Relaxed structures: amorphous SiO2/HfO2 with an oxide layer of 75% Tb and 25% Sr

Each slab has the added oxide between SiO2 below and HfO2 above. Learned potentials melted, quenched and relaxed it. DFT then relaxed only its middle, for up to 12 steps.

A slab (Hf24O107Si24Sr2Tb6), relaxed in r2SCAN:
163
Lattice="10.5 0 0 0 10.5 0 0 0 29" pbc="T T F"
O 2.996 5.014 5.005
O 5.246 6.572 5.346
O 5.366 3.873 5.406
Si 4.455 5.193 5.708
O 7.318 8.254 5.941
O 0.257 4.085 5.97
O 7.016 1.911 6.145
Si 1.819 4.564 6.073
O 10.146 8.079 6.295
Si 5.887 7.631 6.431
O 3.101 0.407 6.526
O 2.465 3.141 6.594
Si 5.922 2.995 6.666
O 1.563 6.036 6.736
O 4.772 8.794 6.683
Si 8.675 8.676 6.778
O 8.685 10.321 6.827
O 2.119 8.527 7.112
Si 8.118 1.306 7.179
Si 0.922 7.451 7.175
Si 3.167 1.871 7.274
O 9.255 2.443 7.29
Si 3.418 9.474 7.259
O 4.739 2.2 7.422
Si 10.026 3.853 7.423
O 4.248 5.209 7.366
O 6.521 4.073 7.757
O 9.201 5.213 7.823
O 6.17 6.789 7.804
O 8.483 7.932 8.204
Si 5.619 5.339 8.276
O 7.323 1.287 8.593
O 0.644 3.569 8.577
O 2.486 1.594 8.73
Si 9.276 6.598 8.722
O 0.328 7.123 8.669
O 3.622 9.763 8.862
Si 2.765 0.347 9.75
O 5.365 5.637 9.812
Si 7.353 0.575 10.047
O 8.613 6.258 10.144
Si 0.787 3.559 10.226
O 6.448 9.848 10.258
O 1.486 10.124 10.342
O 9.025 0.246 10.393
O 9.995 2.75 10.794
O 4.737 3.37 10.768
O 0.701 5.069 10.798
O 3.711 0.934 10.933
O 2.111 2.968 10.953
Sr 5.075 8.21 11.058
O 7.453 1.825 11.158
Si 5.305 4.81 11.229
Si 9.042 1.623 11.394
Si 3.586 2.463 11.445
Tb 10.428 9.29 11.461
Si 7.966 5.967 11.623
O 6.87 4.745 11.685
O 0.213 7.31 12.129
Si 0.279 5.695 12.243
O 4.388 5.704 12.158
O 7.28 7.29 12.193
O 9.178 5.253 12.489
O 9.619 1.08 12.793
O 3.885 2.599 13.02
O 4.231 9.241 12.985
O 1.148 5.402 13.544
O 0.869 9.922 13.471
O 9.034 9.19 13.809
Si 9.924 0.016 14.019
O 7.206 2.355 14.025
Tb 3.516 5.741 14.189
Hf 2.886 9.674 14.233
Tb 7.091 8.015 14.391
O 2.464 7.653 14.536
Si 3.578 2.406 14.62
Tb 7.782 4.543 14.728
Tb 0.138 7.44 14.662
O 2.635 1.144 14.783
O 5.903 6.072 14.805
O 8.645 6.576 14.925
Si 6.475 1.448 15.081
O 3.036 3.804 15.15
O 6.31 10.336 15.188
O 9.669 0.668 15.47
O 5.011 2.172 15.477
O 9.402 3.26 15.783
O 3.844 9.411 15.984
O 1.035 9.089 16.103
Si 8.956 1.862 16.379
O 3.803 6.246 16.388
O 7.314 1.697 16.532
O 0.929 6.367 16.483
O 6.6 4.348 16.615
O 6.546 8.026 16.585
Sr 1.198 3.808 16.717
Hf 2.627 7.838 16.666
Hf 5.735 6.186 16.947
Hf 5.569 9.681 17.171
Hf 5.439 3.014 17.68
O 9.482 1.402 17.868
O 4.954 1 18.035
O 9.346 4.878 18.023
Tb 0.221 9.902 17.967
O 3.105 2.857 18.112
O 9.406 8.117 18.062
O 4.321 8.264 18.074
O 4.875 4.832 18.328
Hf 0.106 6.396 18.346
O 1.611 7.917 18.558
O 7.049 9.833 18.747
O 1.534 5.088 18.913
O 7.05 6.474 18.939
O 6.974 2.924 19.05
O 2.032 10.42 19.061
Hf 3.451 1.255 19.416
Hf 8.135 4.738 19.512
Hf 8.04 8.223 19.479
Hf 8.276 1.346 19.609
Hf 3.314 4.682 19.581
Hf 3.185 8.454 19.699
O 9.35 10.084 20.032
O 9.293 2.98 20.137
O 9.412 6.468 20.125
O 3.892 6.569 20.144
O 4.3 2.977 20.213
O 4.341 10.03 20.181
O 8.209 1.283 21.742
O 8.21 4.76 21.743
O 2.972 8.271 21.747
O 8.223 8.271 21.738
O 2.958 1.283 21.753
O 2.959 4.761 21.751
O 0.239 1.273 21.948
O 5.487 1.273 21.947
O 0.239 4.766 21.949
O 5.488 4.767 21.947
O 0.25 8.27 21.939
O 5.498 8.271 21.935
Hf 4.371 3.02 22.238
Hf 9.623 3.019 22.232
Hf 4.383 6.519 22.229
Hf 9.635 6.518 22.225
Hf 4.383 10.021 22.231
Hf 9.635 10.02 22.223
Hf 1.713 1.271 23.339
Hf 6.966 1.272 23.331
Hf 1.714 4.766 23.338
Hf 6.966 4.766 23.331
Hf 1.721 8.268 23.332
Hf 6.972 8.269 23.323
O 3.009 3.022 23.72
O 8.259 3.021 23.711
O 3.017 6.519 23.702
O 8.267 6.518 23.694
O 3.017 10.022 23.703
O 8.268 10.023 23.692
O 0.565 3.019 23.761
O 5.818 3.021 23.76
O 0.576 6.523 23.756
O 5.827 6.524 23.752
O 0.575 10.016 23.755
O 5.829 10.018 23.753

A slab (Hf24O107Si24Sr2Tb6), relaxed in r2SCAN:
163
Lattice="10.5 0 0 0 10.5 0 0 0 29" pbc="T T F"
O 10.183 8.895 5.066
O 0.717 1.18 5.289
O 9.416 6.224 5.337
O 10.373 3.712 5.414
O 7.665 4.291 5.686
O 4.187 0.811 5.783
O 5.076 3.48 5.829
Si 9.2 7.764 5.832
Si 0.645 10.102 5.761
O 7.568 8.087 5.885
O 2.205 9.547 5.916
O 2.51 2.918 5.965
Si 9.216 4.729 5.99
Si 0.905 2.618 6.091
O 4.89 8.663 6.239
Si 3.995 2.358 6.357
Si 6.223 4.49 6.434
O 5.842 6.102 6.396
Si 3.746 9.859 6.457
Si 6.169 7.696 6.694
O 10.27 10.38 7.094
O 9.73 7.758 7.366
O 9.373 4.705 7.62
O 0.59 2.769 7.711
O 4.166 2.169 7.978
O 6.368 3.982 7.962
Si 9.988 9.17 8.108
O 3.679 10.112 8.077
O 6.127 0.39 8.259
O 6.428 7.874 8.318
Si 10.389 3.931 8.633
Si 4.596 0.791 8.74
O 0.977 9.071 8.728
O 8.571 9.499 8.785
Si 7.45 0.104 9.2
O 8.266 1.489 9.237
O 0.698 5.167 9.279
Si 6.307 4.219 9.561
Si 5.878 7.208 9.699
O 6.626 5.777 9.842
O 4.281 7.029 9.793
O 9.989 3.119 9.96
Si 1.459 9.822 10.115
O 4.561 0.708 10.322
O 4.935 3.784 10.266
O 1.982 0.863 10.46
Si 8.635 2.425 10.48
O 7.487 3.572 10.498
O 2.808 9.046 10.497
O 9.78 7.202 10.607
Si 0.453 5.984 10.683
O 7.029 10.368 10.736
O 1.821 6.779 10.816
Si 3.211 7.54 10.933
O 6.366 7.923 11.042
O 0.07 9.759 10.974
Si 3.385 0.813 11.441
Si 9.865 8.475 11.659
Si 4.28 3.786 11.776
O 9.041 1.848 11.918
O 2.902 4.61 11.857
O 10.427 5.059 11.866
Si 6.879 9.227 11.879
O 3.665 2.294 12.039
Sr 1.095 2.92 12.118
Sr 8.022 5.71 12.207
O 8.399 8.742 12.259
O 3.758 7.517 12.43
O 3.141 10.42 12.702
O 5.256 4.409 12.92
O 0.303 8.052 12.859
O 5.996 9.597 13.128
Si 8.931 2.124 13.592
O 8.037 3.488 13.598
Tb 3.256 5.733 13.734
O 10.43 2.321 14.149
Tb 3.307 8.923 14.226
O 8.324 0.878 14.351
O 7.004 6.121 14.366
Si 0.467 7.965 14.484
O 1.772 7.046 14.624
O 5.533 2.327 14.806
Hf 6.585 4.162 14.82
Tb 6.375 0.244 14.996
O 1.012 9.425 14.975
O 9.614 7.359 15.075
O 4.337 7.015 15.255
O 2.419 1.79 15.366
O 3.264 4.504 15.541
O 4.361 10.005 15.827
Tb 0.6 0.863 15.918
Hf 3.976 2.688 16.018
Hf 7.892 6.924 15.973
O 8.004 4.599 16.2
O 7.467 8.947 16.174
O 5.472 4.294 16.644
Hf 4.185 5.948 16.837
O 6.549 1.114 17.227
O 6.275 6.517 17.43
O 9.413 0.652 17.567
O 2.255 5.692 17.646
O 9.158 6.352 17.605
O 2.06 0.098 17.74
Tb 0.246 4.697 17.66
Hf 3.909 9.826 17.704
Hf 7.718 10.051 17.834
O 3.965 2.02 17.932
O 3.693 7.895 18.044
Hf 7.25 4.668 18.149
O 0.887 2.666 18.236
O 8.963 3.618 18.607
O 5.738 9.676 18.57
Hf 5.732 1.538 19.122
O 6.165 3.389 19.119
O 0.716 8.158 19.115
O 8.034 8.556 19.134
Hf 2.214 1.47 19.169
Hf 9.492 1.803 19.229
Hf 2.257 6.861 19.28
Tb 5.883 7.56 19.348
Hf 9.496 7.258 19.382
O 7.682 0.815 19.676
O 0.53 5.636 19.708
O 3.963 0.457 19.795
O 7.588 5.901 19.773
O 4.098 6.029 19.778
O 0.535 0.654 19.886
O 5.824 1.75 21.436
O 2.325 1.752 21.436
O 9.331 1.755 21.437
O 2.323 7.002 21.434
O 5.828 6.999 21.432
O 9.335 7.004 21.435
O 2.321 4.475 21.632
O 5.824 4.472 21.629
O 9.325 4.475 21.629
O 2.326 9.725 21.635
O 5.825 9.722 21.63
O 9.327 9.725 21.634
Hf 0.576 0.34 21.922
Hf 4.074 0.338 21.921
Hf 7.574 0.337 21.921
Hf 0.574 5.592 21.918
Hf 4.072 5.587 21.914
Hf 7.573 5.587 21.916
Hf 2.321 3.002 23.021
Hf 5.821 3.001 23.021
Hf 9.324 3.004 23.021
Hf 5.825 8.248 23.019
Hf 2.325 8.251 23.021
Hf 9.328 8.253 23.023
O 0.575 1.71 23.394
O 4.073 1.705 23.394
O 7.57 1.706 23.392
O 4.073 4.147 23.442
O 7.573 4.148 23.443
O 0.571 4.152 23.448
O 0.575 6.958 23.395
O 4.076 6.953 23.388
O 7.575 6.955 23.388
O 4.077 9.395 23.446
O 7.573 9.397 23.447
O 0.577 9.401 23.451

A slab (Hf24O107Si24Sr2Tb6), relaxed in r2SCAN:
163
Lattice="10.5 0 0 0 10.5 0 0 0 29" pbc="T T F"
O 1.71 0.561 5.073
O 2.025 3.406 5.201
O 8.828 3.955 5.512
O 2.77 6.049 5.463
O 9.518 6.581 5.453
O 10.242 9.147 5.547
O 4.935 7.755 5.576
O 2.35 8.626 5.581
Si 1.447 2 5.794
O 10.325 1.927 5.917
Si 1.227 9.735 5.916
O 7.623 1.511 6.021
Si 3.375 7.465 6.031
O 7.717 8.217 6.127
Si 2.111 4.739 6.177
Si 9.323 7.994 6.235
Si 8.882 2.516 6.289
Si 9.522 5.212 6.295
Si 6.15 8.318 6.547
O 5.924 9.937 6.64
O 0.576 4.932 6.675
Si 6.875 0.625 7.188
O 2.175 1.933 7.251
O 3.033 4.495 7.472
O 1.116 10.161 7.506
O 8.635 5.38 7.663
O 3.365 7.484 7.657
O 9.944 7.774 7.741
O 8.842 2.826 7.886
O 5.944 7.46 7.927
O 8.086 10.448 8.033
O 5.98 1.523 8.18
Si 1.67 0.915 8.403
Si 8.258 4.146 8.638
Si 4.543 7.228 8.746
O 6.67 3.954 8.861
Si 3.467 4.488 9.043
O 4.491 5.712 9.235
Si 5.788 2.679 9.334
O 4.223 3.083 9.297
Si 10.115 7.999 9.318
O 1.19 8.14 9.708
Si 8.096 10.213 9.658
O 9.428 9.348 9.844
O 1.917 0.987 9.912
O 4.479 8.24 9.957
O 8.97 4.097 10.063
O 2.269 4.695 10.13
O 9.443 6.825 10.192
O 6.718 9.548 10.179
O 8.414 1.085 10.421
O 4.333 0.194 10.545
O 6.246 2.341 10.84
Si 5.242 9.358 10.88
Si 2.928 0.524 11.291
Si 1.614 8.171 11.285
Si 8.632 4.269 11.625
Si 2.648 5.261 11.644
O 2.646 6.951 11.567
Si 7.505 1.657 11.656
O 2.223 9.599 11.706
Si 9.583 6.842 11.832
O 7.242 5.03 11.941
O 4.124 4.891 12.1
O 9.784 5.258 12.203
O 0.3 7.838 12.173
O 8.49 2.815 12.347
O 2.979 1.652 12.356
O 5.115 8.946 12.41
O 8.261 7.32 12.604
O 7.035 0.59 12.677
O 1.702 4.865 12.877
Si 7.37 6.059 13.221
Tb 3.912 7.19 13.65
Tb 3.88 3.299 13.687
O 5.979 6.614 13.7
Tb 6.25 9.841 14.313
O 8.023 5.418 14.549
O 1.902 7.315 14.717
O 5.607 3.01 14.919
Hf 1.711 5.115 14.927
O 3.623 5.289 14.926
O 1.987 3.09 15.038
Sr 8.284 3.11 15.212
O 4.802 8.193 15.355
O 4.476 0.278 15.491
O 7.319 0.984 15.518
O 7.614 8.626 15.574
O 0.324 9.811 15.711
Tb 6.524 6.704 15.912
Tb 1.667 1.219 16.314
O 0.602 5.852 16.447
Hf 1.208 8.15 16.404
Hf 5.451 1.8 16.46
Tb 8.802 10.2 16.519
O 10.152 1.994 16.922
Hf 4.446 9.264 17.055
O 2.452 9.642 17.179
O 5.779 5.135 17.358
O 3.535 2.021 17.483
O 5.983 10.474 17.544
O 5.646 7.652 17.71
O 2.745 7.239 17.805
O 10.238 7.817 17.909
O 6.611 2.353 18.028
Hf 4.154 5.643 18.312
O 2.273 4.521 18.387
Hf 0.565 5.587 18.439
O 9.643 0.069 18.563
O 9.711 4.185 18.755
Hf 9.898 2.106 18.961
Hf 6.402 0.802 19.332
O 4.445 9.319 19.278
Hf 3.153 2.758 19.36
Sr 7.049 4.253 19.523
O 7.566 9.526 19.539
O 4.526 4.17 19.562
Hf 6.314 7.984 19.551
Hf 2.676 8.383 19.58
Hf 9.786 8.861 19.58
O 1.222 1.949 19.698
O 7.906 6.813 19.909
O 1.118 9.48 19.899
O 4.618 1.473 20.023
O 8.114 1.74 20.001
O 1.141 6.769 19.989
O 4.535 6.806 19.978
O 2.829 2.856 21.631
O 6.329 2.864 21.636
O 9.822 2.86 21.625
O 2.837 8.105 21.626
O 6.344 8.112 21.63
O 9.828 8.106 21.621
O 2.836 0.329 21.818
O 6.334 0.333 21.825
O 9.83 0.333 21.815
O 2.834 5.577 21.827
O 6.333 5.584 21.833
O 9.832 5.578 21.823
Hf 1.081 1.445 22.104
Hf 4.584 1.448 22.116
Hf 8.082 1.452 22.11
Hf 1.083 6.691 22.108
Hf 4.584 6.696 22.115
Hf 8.086 6.699 22.112
Hf 2.829 4.107 23.218
Hf 6.331 4.114 23.223
Hf 9.829 4.108 23.214
Hf 2.835 9.359 23.209
Hf 6.339 9.361 23.215
Hf 9.834 9.36 23.205
O 1.085 0.005 23.629
O 4.584 0.005 23.639
O 8.086 0.011 23.637
O 1.074 2.811 23.579
O 4.576 2.814 23.592
O 8.082 2.818 23.588
O 1.081 5.254 23.642
O 4.578 5.257 23.647
O 8.083 5.262 23.643
O 1.083 8.063 23.574
O 4.589 8.064 23.585
O 8.093 8.068 23.587

A slab (Hf24O107Si24Sr2Tb6), relaxed in r2SCAN:
163
Lattice="10.5 0 0 0 10.5 0 0 0 29" pbc="T T F"
O 8.546 9.016 5.052
O 9.991 1.163 5.249
O 8.214 6.169 5.282
O 1.482 3.083 5.677
O 9.409 3.753 5.694
Si 7.879 7.685 5.815
Si 9.007 10.452 5.803
O 6.736 4.058 5.878
O 7.59 0.715 6.02
Si 10.462 2.546 6.038
O 2.165 5.665 5.961
O 6.249 7.796 5.971
Si 8.198 4.75 6.124
O 4.088 3.887 6.298
O 3.49 7.952 6.264
Si 2.477 4.132 6.445
O 5.176 10.099 6.487
Si 4.969 8.501 6.708
Si 5.566 3.624 6.926
Si 2.273 7.023 6.859
O 0.841 7.789 6.908
Si 6.334 0.602 7.038
O 9.816 9.944 7.128
O 5.664 2.043 7.239
O 8.616 7.689 7.253
O 10.492 2.224 7.62
Si 10.016 8.405 7.629
O 8.33 4.993 7.741
O 2.137 4.033 8.03
O 5.89 4.426 8.325
O 4.992 8.235 8.297
O 6.987 0.029 8.403
O 2.608 6.528 8.384
Si 7.31 4.896 9.005
O 2.84 9.46 9.062
Si 10.383 1.877 9.178
Si 2.076 5.184 9.165
O 10.039 8.513 9.273
O 0.93 0.701 9.432
O 8.844 1.531 9.486
O 0.514 5.529 9.549
Si 4.196 8.732 9.588
Si 7.541 0.657 9.768
Si 2.324 0.201 10.018
O 3.539 1.341 9.973
O 8.495 4.319 10.03
O 6.644 5.922 10.066
O 0.275 3.075 10.191
O 6.317 1.562 10.355
Si 10.058 4.505 10.431
O 5.072 9.798 10.449
O 2.88 4.807 10.52
O 7.93 9.866 10.62
O 3.856 7.569 10.671
Si 9.147 8.805 10.658
Si 4.897 0.883 10.752
O 8.492 7.36 10.978
Si 7.272 6.443 11.479
O 2.224 10.101 11.481
Sr 1.302 7.639 11.774
O 10.264 5.109 11.917
O 10.082 9.221 11.858
Si 3.248 4.519 12.113
O 6.045 7.206 12.18
Si 4.461 7.349 12.186
O 4.675 1.128 12.35
O 4.64 3.713 12.322
O 7.837 5.46 12.64
O 3.541 6.06 12.684
O 2.06 3.816 12.892
O 6.825 2.442 13.217
Si 5.255 2.469 13.216
Si 9.367 5.574 13.242
O 4.045 8.473 13.209
O 10.049 1.886 13.533
Tb 2.953 10.422 13.511
O 9.758 7.058 13.641
O 1.524 8.814 13.967
Tb 9.904 9.223 14.203
Hf 0.849 2.987 14.315
O 9.707 4.522 14.436
O 4.61 2.244 14.677
Tb 8.256 2.287 14.774
O 2.073 1.48 14.852
Tb 2.986 7.556 15.078
O 8.54 0.184 15.385
O 2.484 5.518 15.477
O 3.745 9.84 15.617
O 5.201 7.247 15.761
O 7.323 4.239 15.96
O 10.39 2.819 16.191
Hf 3.613 1.446 16.27
O 10.151 8.711 16.331
Hf 6.188 5.712 16.68
Tb 9.343 4.732 16.933
Hf 5.033 8.963 16.998
O 5.258 0.662 17.184
O 2.607 3.131 17.18
Hf 8.796 9.86 17.241
O 6.96 8.984 17.309
Hf 2.678 5.177 17.357
O 2.964 7.54 17.515
O 2.201 0.678 17.635
O 4.808 4.686 17.613
O 7.837 6.271 17.642
O 0.761 5.406 17.798
Hf 0.839 2.252 17.92
O 7.719 0.943 18.188
Sr 0.573 7.819 18.333
O 10.149 0.616 18.407
O 5.373 7.357 18.466
O 9.612 3.218 18.709
O 8.993 8.539 18.885
O 4.335 9.631 18.946
Hf 5.953 0.582 19.127
Hf 7.319 7.541 19.244
Hf 2.805 0.486 19.529
O 4.364 1.83 19.515
O 3.143 5.7 19.513
Hf 3.639 7.64 19.479
Hf 8.86 1.674 19.612
Tb 4.844 4.102 19.77
O 1.546 2.08 19.903
O 6.911 2.248 20.049
O 2.032 9.088 19.96
O 6.624 5.716 20.074
O 6.704 9.366 20.053
O 3.085 0.485 21.63
O 8.338 0.487 21.639
O 3.084 3.989 21.632
O 8.334 3.99 21.639
O 3.086 7.488 21.63
O 8.337 7.486 21.637
O 0.558 0.492 21.83
O 5.81 0.494 21.829
O 0.556 3.992 21.827
O 5.809 3.994 21.83
O 0.559 7.491 21.829
O 5.81 7.494 21.831
Hf 1.672 2.243 22.114
Hf 6.924 2.243 22.122
Hf 1.673 5.742 22.115
Hf 6.924 5.743 22.123
Hf 1.674 9.242 22.115
Hf 6.925 9.243 22.122
Hf 4.337 0.491 23.215
Hf 9.589 0.492 23.222
Hf 4.337 3.992 23.216
Hf 9.589 3.991 23.221
Hf 4.337 7.492 23.217
Hf 9.589 7.491 23.221
O 0.235 2.243 23.643
O 3.042 2.24 23.585
O 5.483 2.242 23.643
O 8.294 2.243 23.595
O 0.237 5.741 23.641
O 3.044 5.743 23.587
O 5.484 5.742 23.644
O 8.295 5.744 23.597
O 0.236 9.243 23.642
O 3.044 9.24 23.588
O 5.484 9.244 23.643
O 8.296 9.239 23.596

A slab (Hf24O107Si24Sr2Tb6), relaxed in r2SCAN:
163
Lattice="10.5 0 0 0 10.5 0 0 0 29" pbc="T T F"
O 1.194 2.421 5.039
O 9.444 0.815 5.398
O 1.853 4.984 5.421
O 3.773 2.955 5.464
O 1.628 7.661 5.516
O 3.962 6.274 5.743
O 5.391 8.342 5.673
O 7.312 9.922 5.697
O 5.031 0.62 5.813
Si 2.246 3.444 5.756
O 1.341 10.381 5.817
Si 0.433 1.247 5.86
O 9.752 8.802 5.987
Si 2.404 6.354 6.111
O 6.418 5.698 6.244
Si 8.786 10.09 6.25
Si 0.856 8.887 6.255
Si 5.823 9.786 6.286
Si 4.861 2.137 6.371
O 6.269 3.005 6.383
Si 5.295 6.881 6.386
Si 6.443 4.4 7.236
O 0.125 1.775 7.364
O 2.088 3.343 7.355
O 2.34 6.485 7.74
O 4.353 1.982 7.922
O 1.108 8.76 7.852
O 5.719 9.681 7.915
O 8.699 10.322 7.865
O 5.27 7.155 7.988
O 5.158 4.375 8.231
Si 0.986 2.712 8.344
O 7.704 4.504 8.267
Si 1.553 7.498 8.754
Si 5.941 8.342 8.844
O 7.571 8.174 8.888
O 0.121 3.906 8.991
Si 4.548 3.139 9.095
O 0.469 6.459 9.337
Si 8.414 9.539 9.259
O 1.604 2.021 9.696
O 3.297 3.874 9.809
Si 7.744 4.752 9.879
O 9.815 9.188 9.957
Si 0.132 5.072 10.069
O 1.763 8.279 10.244
O 5.266 2.337 10.348
O 5.398 8.702 10.303
O 7.43 10.348 10.292
O 6.582 5.776 10.378
O 9.122 5.315 10.482
O 7.58 3.308 10.571
Si 2.181 3.197 10.772
Sr 3.492 0.032 10.961
Si 0.295 8.624 11.108
O 1.163 4.426 11.175
Si 6.543 9.432 11.355
Si 6.352 2.869 11.541
O 2.774 2.346 11.966
Si 6.241 5.767 12.012
O 10.03 7.509 12.029
O 7.637 8.434 11.953
O 0.752 9.863 12.053
O 5.712 4.226 12.228
O 5.525 10.026 12.401
O 5.218 6.852 12.511
O 6.829 1.938 12.716
O 7.737 5.951 12.717
Si 8.543 7.399 12.84
O 3.016 9.906 13.216
Si 1.44 9.933 13.563
Tb 4.664 8.443 13.895
Tb 2.92 2.134 14.123
O 1.168 0.818 14.342
O 8.493 7.733 14.387
O 0.853 8.702 14.425
Tb 7.705 2.531 14.685
O 2.984 7.12 14.734
O 0.467 6.099 14.975
O 9.709 3.168 15.097
Si 1.439 7.368 15.166
O 2.31 3.693 15.432
O 4.593 1.933 15.514
O 6.793 4.31 15.472
O 5.463 7.203 15.699
Hf 0.538 4.331 15.915
Tb 7.483 6.385 15.862
O 4.016 9.424 15.869
O 8.042 1.125 16.33
Sr 0.015 0.708 16.566
Tb 5.072 3.992 16.708
O 1.695 7.762 16.747
Hf 3.812 7.559 16.766
Hf 4.008 0.613 16.942
O 2.182 0.079 17.473
O 1.052 5.317 17.592
O 8.838 6.34 17.571
O 3.701 5.608 17.749
O 5.663 10.427 17.725
O 0.659 2.826 17.816
O 3.567 2.536 17.966
O 6.266 5.822 18.035
Hf 7.331 1.046 18.136
O 6.117 2.677 18.195
Tb 0.274 7.144 18.445
O 0.028 9.427 18.425
Hf 2.303 4.068 18.49
O 4.11 8.233 18.695
O 7.531 9.586 18.94
O 9.034 1.16 19.227
Hf 7.935 5.918 19.35
Hf 2.048 9.877 19.329
O 8.998 4.261 19.478
O 3.869 0.409 19.572
Hf 4.933 5.942 19.585
Hf 5.549 9.46 19.575
Hf 4.783 2.333 19.716
Hf 10.22 2.772 19.653
O 3.884 4.201 19.888
O 9.059 7.591 19.915
Hf 9.268 9.562 19.907
O 1.239 4.095 20.141
O 1.527 8.043 20.093
O 1.063 0.855 20.175
O 6.298 0.932 20.177
O 6.412 4.655 20.205
O 6.26 7.585 20.15
O 5.121 2.588 21.782
O 10.371 2.59 21.781
O 5.12 6.091 21.781
O 10.37 6.091 21.78
O 5.12 9.589 21.78
O 10.37 9.592 21.779
O 2.399 2.582 21.977
O 7.649 2.584 21.978
O 2.399 6.081 21.977
O 7.649 6.082 21.979
O 2.398 9.582 21.977
O 7.648 9.582 21.976
Hf 1.285 0.833 22.266
Hf 6.535 0.832 22.265
Hf 1.286 4.332 22.265
Hf 6.536 4.334 22.266
Hf 1.286 7.833 22.263
Hf 6.536 7.833 22.265
Hf 3.871 2.582 23.367
Hf 9.122 2.583 23.367
Hf 3.871 6.082 23.366
Hf 9.122 6.083 23.365
Hf 3.872 9.581 23.365
Hf 9.122 9.582 23.366
O 5.167 0.834 23.737
O 10.417 0.837 23.739
O 5.166 4.337 23.738
O 10.417 4.338 23.735
O 5.167 7.837 23.738
O 10.417 7.838 23.736
O 2.726 0.831 23.791
O 7.977 0.832 23.789
O 2.726 4.331 23.791
O 7.976 4.332 23.794
O 2.726 7.831 23.789
O 7.977 7.832 23.791

A slab (Hf24O107Si24Sr2Tb6), relaxed in r2SCAN:
163
Lattice="10.5 0 0 0 10.5 0 0 0 29" pbc="T T F"
O 4.05 3.231 5.175
O 6.595 4.036 5.248
O 1.349 4.02 5.428
O 7.47 6.649 5.438
O 6.12 1.372 5.585
O 5.039 7.69 5.593
O 3.249 5.728 5.658
Si 5.555 2.891 5.76
O 9.084 4.483 5.846
O 6.96 9.418 5.795
Si 2.902 4.169 5.908
Si 7.578 5.099 6.012
Si 6.583 7.89 6.074
O 8.576 0.774 6.266
Si 0.034 3.964 6.412
Si 3.808 7.034 6.422
Si 7.029 0.372 6.521
O 2.605 8.134 6.532
O 0.008 2.388 6.8
O 0.534 10.145 6.764
Si 9.966 0.881 7.076
O 5.448 2.96 7.366
Si 1.488 8.949 7.418
O 2.979 3.756 7.499
O 6.995 5.216 7.547
O 0.316 5.029 7.604
O 6.71 7.757 7.699
O 4.504 6.445 7.796
O 0.514 7.755 7.973
O 6.599 0.377 8.145
Si 4.164 3.02 8.323
Si 6.077 6.374 8.266
O 2.411 9.719 8.503
O 9.461 0.794 8.606
Si 0.559 6.25 8.614
O 3.743 1.508 8.732
Si 8.055 0.002 9.111
O 9.501 6.421 9.286
O 8.323 8.9 9.269
Si 2.789 0.464 9.514
O 4.58 3.821 9.632
O 1.591 5.934 9.806
O 6.806 6.562 9.755
Si 8.309 7.356 9.878
O 1.69 1.331 10.376
O 7.833 0.56 10.579
O 3.762 10.227 10.6
O 9.98 2.826 10.971
Si 5.067 3.366 11.084
O 6.546 2.734 11.152
Si 0.934 2.462 11.366
Si 1.56 5.52 11.422
O 1.866 3.882 11.539
O 8.601 7.506 11.478
O 4.123 2.161 11.747
Si 7.126 1.303 11.79
O 4.949 4.779 11.819
Si 4.279 0.478 11.932
O 0.028 5.771 12.003
O 5.861 0.283 12.175
O 2.546 6.47 12.257
Sr 8.721 3.971 12.588
Si 9.73 7.119 12.608
O 1.03 1.865 12.965
O 0.29 8.261 12.957
O 7.88 1.618 13.126
O 3.388 0.025 13.163
Si 5.209 5.29 13.313
Tb 2.389 8.418 13.281
O 6.663 4.725 13.774
O 5.227 6.842 13.795
Tb 3.239 2.543 13.937
O 8.874 6.534 13.861
O 4.071 4.596 14.249
Si 0.396 2.01 14.523
O 10.098 3.405 14.627
Sr 6.588 0.1 14.781
O 4.94 1.904 14.886
Hf 7.146 6.547 15.036
O 10.09 0.696 15.059
O 2.929 8.035 15.347
O 1.751 2.084 15.431
Hf 3.791 6.254 15.647
Tb 6.205 3.452 15.728
O 7.014 8.31 15.898
O 2.178 5.232 16.056
O 8.078 5.177 16.16
O 5.652 5.678 16.18
O 7.405 1.699 16.259
Tb 10.322 4.88 16.272
O 9.544 8.862 16.294
Si 10.189 10.304 16.42
O 1.166 10.355 17.081
O 9.303 0.351 17.735
Tb 2.453 1.77 17.668
O 1.042 3.662 17.744
O 3.828 6.723 17.724
Hf 7.987 8.638 17.716
Tb 2.544 8.671 17.703
O 3.859 0.026 17.76
O 3.788 3.588 17.818
O 1.196 6.8 17.846
O 6.514 3.529 17.929
O 9.118 6.748 17.881
O 9.029 3.554 17.96
Hf 7.697 1.758 18.194
Hf 2.371 5.151 18.233
Hf 7.663 5.279 18.335
O 6.754 10.169 18.313
O 6.681 7.255 18.468
Hf 4.997 0.089 19.371
O 1 1.634 19.372
Hf 5.037 3.431 19.418
Hf 4.998 6.824 19.44
Hf 10.425 6.997 19.411
Hf 10.37 3.412 19.458
O 1.077 8.826 19.464
Hf 10.417 10.462 19.506
O 6.209 1.753 19.601
O 6.165 5.159 19.738
O 8.993 8.761 19.709
O 0.972 5.175 19.768
O 4.087 8.681 19.76
O 3.726 1.727 19.858
O 8.989 1.702 19.919
O 3.663 5.228 19.894
O 8.932 5.214 19.929
O 10.126 3.465 21.548
O 4.874 6.961 21.547
O 10.123 6.963 21.541
O 10.127 10.468 21.546
O 4.876 3.463 21.553
O 4.879 10.467 21.552
O 2.346 3.464 21.747
O 7.595 3.462 21.746
O 2.342 6.964 21.736
O 7.594 6.963 21.735
O 2.349 10.466 21.747
O 7.596 10.463 21.743
Hf 3.463 1.716 22.037
Hf 8.711 1.713 22.03
Hf 3.46 5.216 22.031
Hf 8.71 5.213 22.025
Hf 3.46 8.713 22.028
Hf 8.71 8.713 22.023
Hf 0.871 3.464 23.136
Hf 6.123 3.462 23.138
Hf 0.871 6.963 23.128
Hf 6.123 6.961 23.131
Hf 0.873 10.463 23.134
Hf 6.124 10.46 23.137
O 4.825 1.716 23.517
O 10.074 1.716 23.508
O 4.824 5.216 23.508
O 10.072 5.219 23.504
O 4.826 8.712 23.503
O 10.075 8.714 23.498
O 2.017 1.714 23.561
O 7.268 1.71 23.557
O 2.015 5.216 23.555
O 7.268 5.214 23.552
O 2.017 8.711 23.553
O 7.269 8.709 23.553
